Relaxed structures: Cmce P(010) on Fd-3m Ge(110)

3 cells of P(010) on 2 of Ge(110), with [10-1] along [001]; the film is strained by +3.0% and −0.6% in the plane and +0.2% along its normal. The learned potential PET-MAD placed the film on the substrate, for up to three pairs of terminations. DFT then relaxed up to 6 Å on each side of the interface, with the rest of the substrate held and the rest of the film rigid, and the same atoms of each slab alone.

The interface (Ge44H4P60), relaxed in r2SCAN+rVV10:
108
Lattice="0 5.658 0 -8.0016 0 0 0 0 60.48" pbc="T T F"
H -7.991 1.942 6.605
H -3.99 1.942 6.605
H -6 5.136 6.601
H -1.999 5.136 6.601
Ge -7.998 2.852 7.847
Ge -3.997 2.852 7.847
Ge -5.997 4.229 7.846
Ge -1.997 4.229 7.846
Ge -5.998 0.001 9.818
Ge -1.997 0.001 9.818
Ge -7.998 1.418 9.818
Ge -3.997 1.418 9.818
Ge -8 2.829 11.82
Ge -3.999 2.829 11.82
Ge -5.999 4.246 11.82
Ge -1.998 4.246 11.82
Ge -6.001 0 13.821
Ge -2 0 13.821
Ge -4.001 1.415 13.821
Ge 0 1.415 13.821
Ge -4.001 2.829 15.821
Ge 0 2.829 15.821
Ge -6.001 4.244 15.821
Ge -2 4.244 15.821
Ge -6.001 0 17.822
Ge -2 0 17.822
Ge -4.001 1.415 17.822
Ge 0 1.415 17.822
Ge -4.001 2.829 19.822
Ge 0 2.829 19.822
Ge -6.001 4.244 19.822
Ge -2 4.244 19.822
Ge -6.001 0 21.822
Ge -2 0 21.822
Ge -4.001 1.415 21.822
Ge 0 1.415 21.822
Ge -4.008 2.875 23.784
Ge -1.956 4.227 23.821
Ge -6.027 4.261 23.845
Ge -7.975 2.79 23.865
Ge -3.998 1.369 25.682
Ge -1.97 0.066 25.766
Ge -5.98 5.626 25.9
Ge -7.959 1.447 25.952
Ge -2.167 4.256 27.686
Ge -3.876 2.505 27.8
Ge -0.029 3.018 27.922
Ge -5.79 4.079 27.854
P -2.873 4.623 30.126
P -5.125 4.545 30.172
P -2.658 2.325 30.255
P -0.433 2.522 30.263
P -7.819 0.412 30.38
P -5.667 1.018 30.374
P -2.969 1.764 32.504
P -2.464 5.309 32.488
P -5.169 1.539 32.551
P -7.748 3.431 32.649
P -5.654 3.689 32.597
P -0.292 5.564 32.554
P -0.974 1.608 35.802
P -6.791 1.87 35.795
P -3.642 3.494 35.802
P -1.457 3.756 35.795
P -6.309 5.38 35.802
P -4.124 5.642 35.795
P -3.641 0.666 37.889
P -1.457 0.928 37.898
P -6.308 2.552 37.889
P -4.124 2.814 37.898
P -0.974 4.438 37.889
P -6.791 4.7 37.898
P -7.642 0.665 41.141
P -5.458 0.927 41.133
P -2.308 2.551 41.141
P -0.123 2.813 41.133
P -4.975 4.437 41.141
P -2.791 4.699 41.133
P -4.974 1.609 43.228
P -2.791 1.871 43.237
P -7.642 3.495 43.228
P -5.458 3.757 43.237
P -2.307 5.381 43.228
P -0.123 5.643 43.237
P -0.974 1.608 46.479
P -6.791 1.87 46.472
P -3.642 3.494 46.479
P -1.457 3.756 46.472
P -6.309 5.38 46.479
P -4.124 5.642 46.472
P -3.641 0.666 48.566
P -1.457 0.928 48.575
P -6.308 2.552 48.566
P -4.124 2.814 48.575
P -0.974 4.438 48.566
P -6.791 4.7 48.575
P -7.631 0.691 51.816
P -5.449 0.948 51.811
P -2.296 2.577 51.816
P -0.115 2.834 51.811
P -4.964 4.463 51.816
P -2.782 4.72 51.811
P -0.116 0.002 53.891
P -4.96 1.638 53.885
P -2.784 1.888 53.891
P -7.628 3.524 53.885
P -5.451 3.774 53.891
P -2.293 5.41 53.885

The strained slab of Cmce P(010) alone (P60), relaxed in r2SCAN+rVV10:
60
Lattice="0 5.658 0 -8.0016 0 0 0 0 38.4" pbc="T T F"
P -7.507 0.759 7.471
P -5.321 1.023 7.471
P -2.173 2.644 7.471
P -7.989 2.909 7.471
P -4.84 4.53 7.471
P -2.655 4.795 7.471
P -7.987 0.083 9.568
P -4.842 1.699 9.568
P -2.652 1.969 9.568
P -7.51 3.585 9.568
P -5.32 3.855 9.568
P -2.175 5.471 9.568
P -3.996 0.061 12.81
P -0.846 1.685 12.817
P -6.663 1.948 12.81
P -3.513 3.571 12.817
P -1.329 3.834 12.81
P -6.18 5.457 12.817
P -3.512 0.743 14.904
P -1.329 1.006 14.913
P -6.18 2.629 14.904
P -3.996 2.892 14.913
P -0.845 4.515 14.904
P -6.663 4.778 14.913
P -5.329 1.004 18.148
P -7.997 2.89 18.148
P -2.662 4.777 18.148
P -7.514 0.742 18.155
P -2.18 2.628 18.155
P -4.847 4.514 18.155
P -4.846 1.686 20.243
P -7.513 3.572 20.243
P -2.179 5.458 20.243
P -7.997 0.063 20.252
P -2.662 1.949 20.252
P -5.329 3.835 20.252
P -3.996 0.061 23.487
P -0.846 1.685 23.494
P -6.663 1.948 23.487
P -3.513 3.571 23.494
P -1.329 3.834 23.487
P -6.18 5.457 23.494
P -3.512 0.743 25.581
P -1.329 1.006 25.59
P -6.18 2.629 25.581
P -3.996 2.892 25.59
P -0.845 4.515 25.581
P -6.663 4.778 25.59
P -7.503 0.769 28.83
P -5.321 1.026 28.826
P -2.168 2.655 28.83
P -7.988 2.912 28.826
P -4.835 4.541 28.83
P -2.653 4.798 28.826
P -7.989 0.08 30.905
P -4.832 1.715 30.899
P -2.655 1.966 30.905
P -7.499 3.601 30.899
P -5.322 3.852 30.905
P -2.165 5.487 30.899
